Relaxed crystal structures

InSbTe3 (P2/m), relaxed in r2SCAN+rVV10:
{"group": "P2/m", "cell": {"a": 7.366, "b": 4.232, "c": 10.529, "beta": 103.27}, "sites": [["Sb", "2m", 0.3996, 0, 0.1953], ["In", "2n", 0.1052, 0.5, 0.811], ["Te", "1a", 0, 0, 0], ["Te", "1e", 0.5, 0.5, 0], ["Te", "2m", 0.2152, 0, 0.653], ["Te", "2n", 0.2792, 0.5, 0.3546]]}

BiScTe3 (P2/m), relaxed in r2SCAN+rVV10:
{"group": "P2/m", "cell": {"a": 7.426, "b": 4.236, "c": 10.697, "beta": 103.91}, "sites": [["Bi", "2m", 0.4017, 0, 0.2055], ["Sc", "2n", 0.1123, 0.5, 0.8253], ["Te", "1a", 0, 0, 0], ["Te", "1e", 0.5, 0.5, 0], ["Te", "2m", 0.1966, 0, 0.6648], ["Te", "2n", 0.2554, 0.5, 0.353]]}
